Relaxed structures: amorphous SiO2/HfO2 with an oxide layer of 50% Al and 50% Yb

Each slab has the added oxide between SiO2 below and HfO2 above. Learned potentials melted, quenched and relaxed it. DFT then relaxed only its middle, for up to 12 steps.

A slab (Al4Hf24O108Si24Yb4), relaxed in r2SCAN:
164
Lattice="10.5 0 0 0 10.5 0 0 0 29" pbc="T T F"
O 1.267 0.123 5.454
O 6.557 0.323 5.648
O 2.345 2.781 5.626
O 0.49 7.967 5.558
O 9.202 10.196 5.695
O 3.813 0.568 5.766
O 9.549 5.747 5.947
Si 0.176 9.542 6.026
Si 2.338 1.19 6.083
O 1.743 5.409 6.111
O 5.148 8.707 6.055
O 7.135 4.186 6.272
O 4.388 4.452 6.339
Si 0.481 6.482 6.344
Si 5.132 10.328 6.311
O 7.004 6.656 6.367
Si 2.765 4.144 6.481
Si 8.097 5.47 6.647
Si 7.849 10.387 6.579
Si 6.256 7.944 6.986
Si 5.749 4.013 7.162
O 7.51 8.94 7.25
O 0.181 9.492 7.64
O 1.971 1.234 7.667
O 5.652 2.505 7.716
O 7.8 0.941 7.841
O 5.297 0.058 7.937
O 0.517 6.892 7.918
O 2.685 3.723 8.051
O 8.501 5.274 8.223
O 5.387 7.601 8.317
Si 6.307 1.23 8.488
O 5.978 4.854 8.553
Si 0.326 8.301 8.708
Si 2.272 2.344 8.796
Si 7.306 5.221 9.386
O 1.732 8.379 9.522
O 3.253 1.526 9.845
O 1.136 2.916 9.813
O 9.639 8.267 9.787
Si 5.561 7.547 9.897
O 6.423 1.585 10.027
O 6.854 6.593 10.158
O 4.081 7.155 10.399
O 7.507 4.199 10.621
O 5.938 8.944 10.643
Si 2.792 8.102 10.711
O 3.326 9.567 11.078
O 0.562 5.174 11.206
Si 3.277 0.674 11.255
Si 1.024 3.602 11.298
Si 9.646 8.612 11.37
Si 6.256 1.434 11.614
O 10.272 10.027 11.67
O 5.033 4.222 11.831
O 4.73 1.038 11.917
O 2.102 7.304 11.928
O 8.123 8.402 11.883
O 2.502 3.806 12.037
Si 6.668 4.2 12.039
Si 6.75 9.236 12.001
O 7.226 0.254 12.082
O 0.015 2.664 12.111
O 2.094 0.974 12.285
Si 0.879 6.322 12.329
O 10.086 7.335 12.316
Al 0.342 0.984 12.492
O 6.774 2.639 12.582
Si 3.83 4.008 12.907
O 7.167 5.32 13.023
O 6.249 8.689 13.405
Yb 8.011 7.038 13.736
O 0.966 5.722 13.783
O 3.933 2.56 13.854
O 10.254 0.751 14.131
O 4.007 5.088 14.092
O 0.971 8.789 14.648
O 1.426 2.967 14.944
Si 2.79 2.123 14.986
Al 10.012 9.675 15
O 8.657 8.541 15.221
Al 6.188 9.22 15.165
O 4.555 9.957 15.172
O 6.952 0.406 15.33
Hf 5.701 1.949 15.306
O 6.289 3.858 15.429
Yb 0.257 4.825 15.449
O 6.394 7.308 15.368
Hf 2.722 9.11 15.396
O 2.198 0.66 15.46
O 8.811 5.865 15.512
Hf 5.075 5.766 15.649
Al 0.094 1.72 15.668
O 9.374 3.116 15.766
O 3.601 7.324 15.778
O 3.873 2.193 16.237
O 9.875 0.183 16.46
Hf 7.9 3.878 16.911
Hf 8.109 7.197 16.876
O 6.457 2.109 17.204
O 1.107 5.656 17.226
O 6.653 5.694 17.22
O 0.977 2.012 17.323
O 6.831 8.995 17.272
O 2.032 9.177 17.359
Yb 7.993 0.442 17.455
O 4.199 5.343 17.459
Hf 2.746 0.988 17.744
Yb 2.746 6.949 17.689
O 8.902 5.265 18.041
O 9.631 7.871 18.031
O 8.71 2.512 18.222
O 4.459 0.046 18.269
O 3.581 2.427 18.784
Hf 0.376 9.198 18.825
Hf 0.087 5.665 18.916
Hf 5.567 5.762 18.927
O 4.362 7.511 18.934
Hf 5.643 9.059 18.935
Hf 5.442 2.025 18.994
Hf 10.43 2.023 19.009
O 9.524 0.133 19.063
O 1.561 0.441 19.392
O 6.693 0.362 19.445
O 0.834 3.882 19.442
O 6.325 3.872 19.367
O 1.325 7.345 19.43
O 6.828 7.319 19.434
O 0.202 2.113 21.072
O 5.448 2.119 21.077
O 0.193 5.617 21.076
O 5.445 5.612 21.062
O 0.195 9.107 21.078
O 5.448 9.108 21.071
O 2.726 2.111 21.271
O 7.974 2.115 21.266
O 2.719 5.612 21.264
O 7.972 5.615 21.275
O 2.723 9.11 21.265
O 7.973 9.116 21.279
Hf 1.61 0.361 21.557
Hf 6.861 0.365 21.561
Hf 1.609 3.862 21.555
Hf 6.858 3.865 21.556
Hf 1.605 7.362 21.559
Hf 6.86 7.364 21.556
Hf 4.196 5.612 22.647
Hf 4.194 2.112 22.66
Hf 9.445 2.115 22.655
Hf 9.443 5.614 22.663
Hf 4.194 9.109 22.653
Hf 9.446 9.113 22.665
O 0.239 0.364 23.028
O 5.487 0.361 23.029
O 0.238 3.865 23.028
O 5.488 3.869 23.028
O 0.237 7.364 23.038
O 5.487 7.358 23.024
O 3.047 0.36 23.084
O 8.299 0.37 23.089
O 3.047 3.863 23.081
O 8.296 3.862 23.085
O 3.047 7.362 23.08
O 8.295 7.365 23.09

A slab (Al4Hf24O108Si24Yb4), relaxed in r2SCAN:
164
Lattice="10.5 0 0 0 10.5 0 0 0 29" pbc="T T F"
O 7.506 3.908 5.219
O 5.923 6.235 5.409
O 10.264 2.8 5.496
Si 8.931 3.667 6.005
Si 6.281 4.722 5.98
O 3.517 6.931 6.038
O 1.143 0.468 6.127
O 2.437 2.69 6.133
O 4.933 3.802 6.052
O 5.306 8.948 6.051
O 4.754 1.205 6.344
O 9.44 5.187 6.315
Si 5.055 7.336 6.274
Si 0.943 2.064 6.412
O 1.452 8.335 6.533
Si 3.985 2.627 6.681
O 1.377 5.684 6.858
Si 2.263 7.018 7.041
Si 4.836 10.209 7.009
Si 1.723 9.815 7.111
O 8.547 2.899 7.388
O 3.308 9.922 7.437
O 6.855 5.044 7.469
Si 10.419 5.594 7.536
O 5.298 7.05 7.862
O 0.447 2.175 7.981
O 3.798 2.827 8.286
O 10.167 6.987 8.313
O 5.816 10.239 8.315
Si 6.586 6.3 8.454
O 7.691 7.498 8.519
O 1.031 9.946 8.533
Si 9.658 3 8.566
O 2.628 7.058 8.621
O 10.247 4.505 8.719
O 2.447 4.722 9.328
Si 9.056 7.513 9.371
Si 3.145 3.344 9.626
O 6.121 5.643 9.849
O 9.633 8.948 9.95
Si 5.812 10.124 9.928
Si 2.486 6.178 10.042
Si 0.634 9.573 10.014
O 9.422 2.56 10.102
O 2.061 2.309 10.213
O 7.106 0.559 10.392
O 6.856 3.225 10.394
O 4.495 0.415 10.553
O 8.742 6.568 10.59
O 4.348 3.596 10.663
Si 5.768 4.386 10.758
O 1.083 6.266 10.825
O 5.897 8.773 10.764
O 1.714 8.736 10.925
O 0.499 0.366 11.013
O 3.656 6.201 11.195
Si 6.98 1.881 11.264
Si 1.533 1.56 11.518
Al 10.046 6.155 11.609
Si 9.578 3.023 11.677
O 9.579 4.547 12.041
Si 4.392 0.769 12.142
O 5.689 1.854 12.33
O 8.278 2.107 12.275
O 5.881 4.711 12.343
O 2.874 1.286 12.394
O 0.429 2.393 12.361
O 10.233 7.735 12.525
Si 1.281 8.29 12.459
Al 5.985 8.842 12.54
Yb 9.381 9.925 12.892
O 7.513 9.411 13.031
Hf 4.379 5.912 13.104
O 2.254 7.228 13.217
O 4.8 10.105 13.182
O 5.364 7.448 13.346
O 1.121 9.601 13.407
Yb 6.724 3.305 14.022
O 8.619 3.773 14.48
Si 1.838 6.681 14.741
O 3.141 5.714 14.83
O 0.465 5.873 14.785
O 5.381 4.684 14.856
O 9.551 10.457 14.935
O 2.891 0.813 15.103
O 6.731 1.432 15.064
O 0.973 2.778 15.385
Hf 10.114 4.213 15.505
Yb 1.135 10.031 15.477
Yb 5.027 0.204 15.639
O 1.892 7.999 15.703
Al 8.09 0.53 15.811
Si 2.277 2.039 15.993
O 3.449 3.06 16.319
O 7.099 9.632 16.38
Hf 4.265 4.851 16.466
O 3.994 9.425 17.06
O 1.634 1.1 17.217
O 8.768 1.382 17.174
O 9.232 4.552 17.191
O 4.623 6.704 17.25
O 2.265 5.627 17.416
Hf 2.868 7.784 17.641
O 5.213 1.224 17.661
Al 7.673 8.612 17.685
O 8.732 7.172 17.909
O 5.368 4.328 18.13
O 1.048 8.343 18.297
O 6.308 8.326 18.725
O 8.806 9.541 18.694
Hf 4.965 9.894 18.831
Hf 8.662 1.104 19.049
Hf 8.735 4.669 19.011
Hf 5.451 2.569 19.073
O 7.566 3.007 19.146
O 0.473 3.267 19.054
Hf 1.885 4.735 19.137
Hf 5.323 6.56 19.139
Hf 1.751 1.628 19.171
O 3.15 3.139 19.152
Hf 9.919 7.922 19.233
O 3.859 8.25 19.299
O 10.473 5.825 19.643
O 0.064 0.632 19.725
O 3.53 0.564 19.704
O 6.741 0.571 19.653
O 7.132 5.726 19.68
O 3.554 5.732 19.756
O 1.8 1.906 21.319
O 5.301 1.91 21.319
O 8.801 1.905 21.32
O 1.799 7.154 21.303
O 5.297 7.158 21.303
O 8.803 7.154 21.306
O 1.8 4.624 21.504
O 5.302 4.629 21.506
O 8.804 4.624 21.502
O 1.799 9.879 21.511
O 5.301 9.883 21.514
O 8.799 9.879 21.51
Hf 0.05 0.493 21.802
Hf 3.55 0.493 21.801
Hf 7.051 0.494 21.804
Hf 0.052 5.741 21.785
Hf 3.55 5.74 21.785
Hf 7.054 5.74 21.783
Hf 1.801 3.156 22.902
Hf 5.302 3.158 22.901
Hf 8.803 3.158 22.901
Hf 1.799 8.4 22.892
Hf 5.299 8.4 22.892
Hf 8.8 8.402 22.894
O 0.054 1.859 23.278
O 3.551 1.858 23.277
O 7.051 1.861 23.278
O 0.051 4.303 23.32
O 3.55 4.301 23.318
O 7.054 4.303 23.316
O 0.053 7.104 23.262
O 3.549 7.103 23.26
O 7.048 7.106 23.256
O 0.048 9.546 23.324
O 3.548 9.544 23.322
O 7.051 9.546 23.325

A slab (Al4Hf24O108Si24Yb4), relaxed in r2SCAN:
164
Lattice="10.5 0 0 0 10.5 0 0 0 29" pbc="T T F"
O 0.204 5.249 5.3
O 2.096 7.242 5.433
O 9.776 2.42 5.555
O 7.37 8.236 5.638
O 7.091 1.838 5.701
O 10 7.893 5.656
O 4.869 7.239 5.769
O 8.949 10.359 5.764
Si 0.604 6.722 5.921
Si 10.411 3.842 6.137
Si 8.625 1.405 6.187
Si 8.78 8.806 6.237
O 4.255 3.054 6.305
Si 3.409 7.758 6.278
O 3.461 9.398 6.303
Si 6.324 7.329 6.491
Si 5.748 2.313 6.588
O 1.421 3.504 6.72
O 7.015 5.874 6.68
O 9.135 4.276 7.05
O 5.224 0.851 7.109
Si 2.862 2.906 7.227
Si 3.783 0.12 7.334
O 2.651 1.291 7.296
O 6.499 3.457 7.46
Si 7.624 4.631 7.504
O 0.657 6.54 7.538
O 8.755 1.414 7.83
O 3.221 7.095 7.756
O 8.639 8.682 7.886
O 6.136 8.044 7.955
Si 1.826 6.92 8.58
O 3.176 3.6 8.685
Si 7.291 8.768 8.845
O 3.758 9.966 8.795
O 7.843 4.937 9.068
O 7.026 10.352 9.092
Si 8.101 1.071 9.268
O 1.59 8.376 9.254
O 1.973 5.756 9.671
Si 2.469 9.642 9.763
O 1.449 0.413 9.88
O 7.397 2.389 9.85
Si 2.856 4.447 10.023
O 7.414 7.957 10.225
O 9.309 0.684 10.282
Si 7.757 3.905 10.328
O 2.02 3.435 10.936
O 4.139 4.914 10.86
Si 0.23 0.538 10.975
O 9.131 3.944 11.172
O 6.588 4.322 11.346
O 2.832 9.29 11.352
Si 6.645 7.998 11.666
O 5.77 9.301 11.8
Si 5.328 5.122 11.94
O 0.247 9.671 11.853
O 5.699 6.698 11.961
O 0.653 1.684 12.063
Si 2.089 2.464 12.202
O 3.461 1.622 12.454
Si 1.613 9.111 12.503
O 1.346 7.564 12.83
O 7.84 7.956 12.779
Yb 4.437 10.216 13.017
Hf 9.073 3.984 13.129
O 0.253 5.201 13.196
O 7.825 2.546 13.345
O 4.973 4.569 13.437
O 2.14 3.325 13.568
O 7.881 5.46 13.737
Si 0.507 6.659 13.841
O 2.245 9.863 13.76
O 5.763 1.057 13.989
Si 8.079 7.066 14.09
Yb 4.153 2.675 14.377
O 9.659 7.299 14.467
Si 7.061 1.844 14.585
Al 1.217 4.27 14.684
O 10.149 3.482 14.986
O 1.508 6.102 15.01
O 4.346 9.509 15.052
O 6.944 7.283 15.228
Yb 6.16 5.105 15.348
O 8.346 1.233 15.417
O 6.181 2.988 15.399
O 2.923 1.544 15.847
O 2.669 4.107 15.949
O 4.39 6.327 15.922
O 0.543 9.919 15.888
Hf 2.494 10.057 15.878
Al 9.543 0.216 16.284
Al 2.749 5.896 16.265
Yb 5.243 8.187 16.329
O 8.145 4.909 16.397
Hf 9.238 3.243 16.904
O 8.45 9.548 17.022
O 3.103 8.59 17.199
O 10.429 1.463 17.407
Hf 2.211 2.654 17.478
O 0.624 3.966 17.491
O 1.766 6.394 17.64
O 5.907 4.816 17.716
O 7.878 2.116 17.778
O 6.602 7.714 18.093
O 2.425 0.697 18.192
Hf 7.643 5.708 18.176
O 5.325 0.732 18.426
O 9.348 6.983 18.533
O 3.628 3.293 18.69
Hf 8.349 8.755 18.724
O 9.002 4.389 18.762
Hf 0.252 5.483 18.758
Hf 2.588 7.764 19.036
Hf 7.113 1.14 19.17
Hf 0.456 0.72 19.318
O 4.185 6.511 19.3
O 9.04 0.048 19.393
Hf 5.008 4.496 19.426
Hf 3.854 0.458 19.58
O 4.169 9.049 19.57
Al 5.545 7.768 19.689
O 1.281 2.415 19.808
O 6.765 9.421 19.91
O 1.5 9.52 19.851
O 6.377 2.8 19.959
O 6.585 6.08 19.963
O 1.478 6.295 20.009
O 0.039 0.854 21.538
O 5.287 0.853 21.54
O 0.038 4.352 21.536
O 5.287 4.353 21.541
O 0.037 7.859 21.538
O 5.288 7.852 21.537
O 2.567 0.857 21.733
O 7.816 0.851 21.738
O 7.814 4.349 21.735
O 2.566 4.356 21.735
O 2.565 7.858 21.73
O 7.815 7.854 21.736
Hf 1.452 2.606 22.021
Hf 6.701 2.6 22.024
Hf 1.452 6.108 22.018
Hf 6.702 6.102 22.023
Hf 1.449 9.607 22.019
Hf 6.701 9.603 22.024
Hf 4.035 0.854 23.124
Hf 9.289 0.852 23.126
Hf 4.038 4.355 23.126
Hf 9.289 4.351 23.122
Hf 4.035 7.856 23.121
Hf 9.288 7.855 23.124
O 0.083 2.606 23.494
O 5.332 2.603 23.498
O 0.084 6.107 23.491
O 2.892 6.108 23.545
O 5.334 6.107 23.497
O 8.144 6.102 23.547
O 0.079 9.607 23.494
O 2.885 9.607 23.549
O 5.326 9.603 23.492
O 2.89 2.607 23.55
O 8.142 2.603 23.552
O 8.137 9.603 23.557

A slab (Al4Hf24O108Si24Yb4), relaxed in r2SCAN:
164
Lattice="10.5 0 0 0 10.5 0 0 0 29" pbc="T T F"
O 7.592 0.254 5.499
O 5.003 0.852 5.489
O 8.409 8.034 5.504
O 10.147 10.115 5.725
O 2.281 0.068 5.776
O 4.732 4.597 5.939
O 7.334 5.437 5.876
O 6.743 2.852 6.045
Si 8.635 9.6 6.027
Si 6.46 1.243 6.159
O 3.147 2.494 6.242
O 2.041 4.934 6.213
Si 3.574 0.929 6.288
O 9.927 5.965 6.309
Si 8.407 6.592 6.335
Si 6.264 4.363 6.494
Si 3.355 4.049 6.627
Si 0.918 10.482 6.674
Si 0.693 5.272 7.08
O 0.814 1.424 7.396
O 8.428 9.501 7.636
O 0.218 3.897 7.745
O 3.861 0.274 7.763
O 6.341 0.931 7.752
O 7.872 6.981 7.827
O 5.873 8.886 7.943
O 0.94 9.397 7.878
O 6.105 4.55 8.126
O 3.555 4.084 8.253
O 1.153 6.205 8.308
Si 7.405 8.448 8.331
Si 5.293 10.36 8.404
Si 0.314 2.493 8.486
O 9.287 2.164 8.879
Si 4.897 4.13 9.167
Si 0.594 9.445 9.467
O 1.221 2.6 9.821
O 9.784 10.323 9.823
O 5.266 2.714 9.866
Si 0.916 6.456 9.901
O 7.598 8.62 9.905
O 0.328 7.95 9.96
O 4.994 10.273 9.965
Si 9.035 1.219 10.18
O 4.789 5.282 10.326
O 1.844 9.958 10.355
O 7.457 1.24 10.476
O 10.161 5.633 10.597
O 2.317 6.249 10.743
Si 6.255 2.193 11.076
Si 0.858 2.388 11.403
O 9.844 1.809 11.463
Si 3.642 5.635 11.473
Si 7.556 8.499 11.5
Si 5.052 10.176 11.56
O 7.832 6.838 11.716
O 6.744 3.467 11.877
O 5.998 8.876 11.908
Si 2.034 10.283 11.943
O 1.984 1.396 12.016
Si 9.44 6.181 11.957
O 5.466 1.144 12.053
O 3.423 4.197 12.217
O 0.913 3.725 12.279
O 3.606 9.757 12.251
O 8.587 9.324 12.365
O 4.54 6.526 12.53
Yb 6.458 5.307 12.591
O 10.296 7.265 12.679
O 8.918 4.983 12.94
O 1.004 9.636 12.952
Si 2.157 4.037 13.286
Al 9.989 8.838 13.376
O 2.02 5.52 13.885
Yb 4.368 8.339 13.964
O 2.232 2.972 14.45
O 5.784 9.573 14.518
Si 8.864 5.107 14.601
O 7.173 5.383 14.646
O 9.426 8.974 15.036
O 9.705 6.332 15.178
O 2.534 7.955 15.204
O 2.788 0.364 15.368
O 9.257 3.776 15.377
Hf 2.816 5.929 15.634
O 4.172 4.461 15.689
O 4.9 7.052 15.743
Al 2.246 1.935 15.797
Yb 7.415 9.603 15.77
Al 6.456 6.224 16.021
Al 2.185 9.433 16.047
O 7.594 7.435 16.499
O 0.79 2.038 16.839
O 1.34 5.247 16.82
Hf 9.675 7.596 16.776
O 7.828 0.868 16.917
O 0.726 9.48 17.016
Hf 10.169 3.997 17.161
O 3.231 2.348 17.286
O 5.877 9.318 17.415
O 6.15 5.365 17.538
O 3.251 9.26 17.521
Hf 9.758 0.575 17.615
Hf 4.507 4.044 17.579
O 8.822 9.22 17.636
O 9.199 5.688 17.723
O 3.515 5.992 17.697
Yb 4.736 0.654 17.834
O 5.809 2.607 17.857
Hf 4.628 7.729 17.897
O 9.252 2.522 18.092
O 0.808 7.436 18.53
Hf 7.445 2.128 18.936
Hf 1.892 5.756 18.924
Hf 1.918 2.222 18.971
O 0.847 3.997 18.982
Hf 7.568 5.939 18.981
Hf 1.79 9.228 18.98
Hf 7.281 9.293 19.02
O 0.77 0.537 19.089
O 6.063 7.502 19.192
O 6.16 0.493 19.326
O 3.271 0.62 19.42
O 3.377 4.007 19.361
O 8.659 0.453 19.463
O 7.947 4.066 19.527
O 8.566 7.59 19.531
O 3.227 7.662 19.479
O 2.093 2.299 21.081
O 7.342 2.303 21.092
O 2.091 5.803 21.085
O 7.338 5.805 21.098
O 2.089 9.294 21.081
O 7.336 9.298 21.094
O 4.622 2.298 21.282
O 9.869 2.3 21.286
O 4.621 5.799 21.279
O 9.867 5.8 21.286
O 4.618 9.296 21.287
O 9.865 9.296 21.29
Hf 3.509 0.547 21.564
Hf 8.757 0.548 21.576
Hf 3.507 4.048 21.564
Hf 8.755 4.049 21.579
Hf 3.504 7.547 21.567
Hf 8.751 7.548 21.581
Hf 0.847 2.296 22.669
Hf 6.092 2.297 22.676
Hf 0.842 5.797 22.672
Hf 6.086 5.798 22.679
Hf 0.845 9.294 22.671
Hf 6.09 9.296 22.679
O 2.14 0.545 23.035
O 7.387 0.55 23.047
O 2.14 4.044 23.038
O 2.14 7.55 23.045
O 4.945 0.549 23.098
O 10.2 0.548 23.099
O 7.386 4.045 23.053
O 4.943 4.05 23.096
O 10.199 4.05 23.1
O 4.943 7.544 23.098
O 10.198 7.545 23.103
O 7.386 7.552 23.059

A slab (Al4Hf24O108Si24Yb4), relaxed in r2SCAN:
164
Lattice="10.5 0 0 0 10.5 0 0 0 29" pbc="T T F"
O 1.678 7.81 5.237
O 2.26 10.498 5.47
O 1.025 2.388 5.68
O 1.518 5.007 5.735
O 9.948 6.637 5.702
O 4.038 8.484 5.889
O 7.526 5.428 6.008
Si 1.042 6.544 6.019
Si 2.509 8.99 5.995
Si 2.102 1.363 6.345
O 3.497 2.172 6.335
O 5.747 3.474 6.41
O 9.637 4.157 6.428
O 5.216 6.1 6.37
O 5.687 0.768 6.495
Si 0.705 3.779 6.455
Si 9.001 5.64 6.557
Si 4.978 2.168 6.95
Si 6.244 4.941 6.856
Si 4.938 7.596 6.898
O 6.199 8.6 7.17
O 2.074 9.091 7.548
O 1.365 6.654 7.618
Si 6.011 10.142 7.636
O 1.629 1.094 7.894
O 8.922 6.267 8.049
O 0.963 3.523 8.057
O 7.383 0.137 8.304
O 4.189 7.248 8.266
O 9.574 1.588 8.353
O 6.573 4.87 8.463
Si 1.471 7.997 8.543
O 4.911 2.234 8.593
Si 0.591 2.062 8.697
O 4.709 10.22 8.662
O 10.448 8.305 8.97
Si 8.236 1.189 9.172
Si 9.575 6.984 9.328
O 7.392 2.539 9.46
Si 4.528 1.006 9.633
Si 7.041 4.074 9.812
Si 3.85 7.37 9.833
O 2.305 7.83 9.895
O 0.032 5.895 10.112
O 3.171 1.458 10.323
O 0.636 2.125 10.335
O 8.437 7.414 10.378
O 8.683 0.513 10.544
O 4.018 5.913 10.455
O 8.345 4.662 10.556
O 4.666 8.434 10.681
O 5.418 0.492 10.944
O 5.91 4.196 10.962
Si 9.679 5.191 11.297
O 7.056 9.043 11.346
Si 5.543 9.464 11.546
Si 4.632 4.971 11.594
Al 3.235 2.223 11.851
Si 0.305 2.376 11.902
Si 8.241 8.028 11.883
O 3.592 3.871 12.035
O 10.349 3.92 12.044
Si 8.682 0.263 12.138
O 9.418 6.356 12.421
O 9.257 9.22 12.447
O 9.882 1.282 12.642
O 1.675 2.195 12.792
O 7.378 0.701 12.922
O 4.995 5.927 12.888
O 3.939 1.278 13.139
O 5.128 9.096 13.11
O 7.407 7.452 13.243
Yb 5.831 1.386 14.049
Hf 5.547 7.367 14.003
Al 2.54 1.469 14.223
Yb 8.734 6.147 14.412
O 6.333 3.226 14.758
O 2.015 10.424 14.79
O 9.278 4.247 14.958
O 3.462 2.383 15.42
O 1.873 4.516 15.541
O 6.778 6.147 15.508
O 8.348 10.446 15.593
O 4.335 7.582 15.685
Yb 0.013 10.196 15.679
O 5.558 10.428 15.725
Al 6.186 4.458 15.885
O 0.689 1.839 16.066
Si 3.121 3.722 16.216
Hf 0.117 3.809 16.168
O 9.365 7.181 16.16
Yb 3.35 9.534 16.151
Si 7.015 10.28 16.447
O 4.446 4.703 16.467
O 1.307 8.471 16.467
O 6.993 8.848 17.239
O 7.075 4.039 17.371
Hf 7.83 7.131 17.448
Hf 4.272 6.685 17.481
O 7.004 1.048 17.584
O 2.514 3.285 17.714
O 10.244 5.206 17.704
Hf 0.627 7.154 17.747
O 10.183 0.062 17.784
O 2.586 0.309 17.814
Al 7.929 2.558 17.753
O 9.651 2.793 17.813
O 2.434 6.039 17.987
Hf 1.056 1.576 18.153
O 6.105 6.289 18.189
O 3.829 8.472 18.193
O 9.246 7.829 18.68
O 5.21 2.806 19.195
O 1.134 8.399 19.259
Hf 2.504 4.485 19.425
Hf 6.275 4.499 19.371
Hf 2.778 9.627 19.43
Hf 6.227 1.185 19.545
O 7.749 2.839 19.52
Hf 9.752 4.204 19.474
Hf 9.792 9.593 19.475
O 0.971 3.019 19.617
O 4.364 5.332 19.839
O 8.063 0.157 19.949
O 1.01 0.332 19.943
O 8.094 5.413 19.886
O 4.518 0.222 19.952
O 0.87 5.515 19.989
O 2.743 4.247 21.583
O 6.245 4.247 21.585
O 9.745 4.248 21.587
O 2.744 9.497 21.572
O 6.242 9.499 21.573
O 9.745 9.502 21.571
O 2.743 1.523 21.767
O 6.244 1.524 21.77
O 9.744 1.528 21.768
O 2.744 6.771 21.778
O 6.245 6.771 21.776
O 9.745 6.774 21.767
Hf 0.993 0.409 22.054
Hf 4.492 0.407 22.053
Hf 7.994 0.41 22.053
Hf 0.993 5.656 22.067
Hf 4.494 5.657 22.068
Hf 7.995 5.656 22.069
Hf 2.744 2.989 23.163
Hf 6.244 2.989 23.165
Hf 9.744 2.99 23.166
Hf 2.744 8.245 23.159
Hf 6.245 8.246 23.159
Hf 9.745 8.244 23.154
O 0.995 4.283 23.539
O 4.493 4.282 23.538
O 7.993 4.282 23.541
O 0.993 9.535 23.525
O 4.492 9.536 23.526
O 7.99 9.535 23.522
O 0.994 1.84 23.585
O 4.492 1.84 23.583
O 7.994 1.84 23.587
O 0.989 7.095 23.589
O 4.495 7.096 23.592
O 7.998 7.096 23.589

A slab (Al4Hf24O108Si24Yb4), relaxed in r2SCAN:
164
Lattice="10.5 0 0 0 10.5 0 0 0 29" pbc="T T F"
O 5.72 2.302 5.319
O 0.426 2.668 5.255
O 3.056 2.138 5.377
O 8.345 2.953 5.407
O 6.562 4.777 5.885
Si 6.883 3.196 6.015
Si 9.728 3.36 6.115
Si 4.426 1.811 6.168
Si 1.737 2.535 6.21
O 10.031 4.957 6.24
O 4.343 6.039 6.21
O 3.531 8.483 6.288
O 1.696 6.511 6.388
O 4.562 0.267 6.544
Si 3.181 6.99 6.79
Si 5.746 5.693 6.934
O 1.871 3.975 6.979
Si 0.891 5.282 7.08
O 1.403 1.349 7.286
O 6.633 6.939 7.422
Si 4.098 9.515 7.411
O 4.299 2.592 7.591
O 6.863 2.815 7.609
O 9.836 2.84 7.669
O 9.449 0.381 8.144
Si 0.095 1.511 8.242
O 5.412 4.876 8.295
O 5.341 8.984 8.3
Si 5.512 3.273 8.41
O 3.284 7.019 8.424
O 7.892 8.933 8.472
O 0.522 5.616 8.619
Si 6.588 8.017 8.626
O 2.936 9.624 8.562
Si 8.531 10.158 9.289
Si 2.891 8.28 9.485
O 7.391 0.665 9.83
O 0.596 1.639 9.773
O 5.576 2.655 9.879
O 1.417 7.809 9.941
Si 0.599 6.411 10.001
O 6.386 7.249 10.018
O 9.612 6.86 10.436
O 2.721 3.258 10.478
O 9.271 9.514 10.605
Si 6.332 1.496 10.722
O 3.707 8.773 10.807
Si 1.741 1.969 10.861
O 1.239 5.44 11.111
O 2.564 0.655 11.249
O 5.227 0.483 11.335
Si 9.297 8.107 11.434
O 7.126 5.114 11.456
Si 6.709 6.695 11.493
Si 2.05 4.173 11.678
Si 3.823 10.178 11.689
O 7.222 2.369 11.784
O 1.036 2.887 12.095
O 7.861 7.697 12.082
Si 7.245 3.834 12.462
O 5.419 6.862 12.459
O 10.394 8.168 12.615
O 2.908 4.611 12.934
O 3.709 9.858 13.237
O 8.482 4.089 13.511
O 6.052 3.898 13.575
O 0.856 6.107 14.11
Si 5.37 6.994 14.072
Si 0.231 7.626 14.129
Al 2.543 5.505 14.36
O 3.832 6.682 14.593
Yb 10.383 4.012 14.665
O 6.725 6.268 14.653
O 1.338 8.681 14.698
O 3.886 2.193 14.79
O 5.616 8.433 14.771
Al 5.455 2.847 14.863
O 0.607 2.031 15.033
Al 7.313 4.649 14.995
O 9.408 7.75 15.017
O 6.797 1.754 15.06
Yb 3.522 9.112 15.133
Yb 0.199 10.45 15.441
O 1.99 4.375 15.632
Yb 7.518 8.043 15.841
O 8.482 10.247 15.767
O 8.827 4.634 15.948
Hf 2.442 2.281 15.982
O 5.852 4.139 16.035
O 2.229 0.177 16.064
Si 7.158 0.676 16.168
O 5.851 10.307 16.594
O 7.193 6.361 17.46
O 0.27 0.892 17.646
O 7.774 1.255 17.573
O 3.283 3.26 17.583
O 0.312 3.606 17.709
O 3.815 5.911 17.726
O 0.347 6.132 17.672
O 3.7 8.814 17.654
O 0.269 8.955 17.728
O 7.633 8.882 17.818
O 3.732 0.782 17.942
Hf 5.677 4.996 17.941
Hf 2.007 4.942 18.02
Hf 9.14 4.916 17.979
O 7.374 3.861 18.112
Hf 2.021 10.2 18.172
Al 5.13 10.183 18.233
Hf 9.115 10.213 18.239
Hf 0.305 7.516 19.219
Hf 3.819 7.464 19.207
O 5.673 1.153 19.275
Hf 0.275 2.329 19.296
Hf 3.789 2.272 19.305
Hf 7.323 2.304 19.313
Hf 7.298 7.56 19.259
O 9.008 6.436 19.37
O 2.055 6.424 19.462
O 5.601 6.435 19.457
O 1.961 1.176 19.576
O 5.358 3.7 19.603
O 5.484 8.981 19.583
O 9.07 1.153 19.652
O 2.032 3.735 19.726
O 9.201 3.711 19.737
O 2.049 8.905 19.721
O 9.135 8.932 19.794
O 0.301 2.548 21.381
O 3.803 2.549 21.378
O 7.311 2.546 21.382
O 0.3 7.8 21.371
O 3.802 7.801 21.372
O 7.306 7.795 21.373
O 0.299 5.074 21.573
O 3.8 5.073 21.575
O 7.303 5.073 21.574
O 0.3 10.327 21.565
O 3.805 10.327 21.567
O 7.304 10.323 21.563
Hf 2.048 3.959 21.864
Hf 5.551 3.961 21.865
Hf 9.051 3.956 21.868
Hf 2.05 9.212 21.852
Hf 5.553 9.21 21.855
Hf 9.052 9.206 21.851
Hf 0.301 1.291 22.961
Hf 3.804 1.295 22.96
Hf 7.304 1.288 22.961
Hf 0.299 6.548 22.957
Hf 3.799 6.549 22.958
Hf 7.302 6.546 22.96
O 2.053 2.586 23.335
O 5.551 2.587 23.335
O 9.052 2.583 23.343
O 2.048 7.84 23.324
O 5.547 7.841 23.33
O 9.051 7.838 23.329
O 2.051 0.145 23.38
O 5.556 0.145 23.383
O 9.05 0.14 23.381
O 2.048 5.399 23.388
O 5.551 5.401 23.387
O 9.049 5.397 23.391
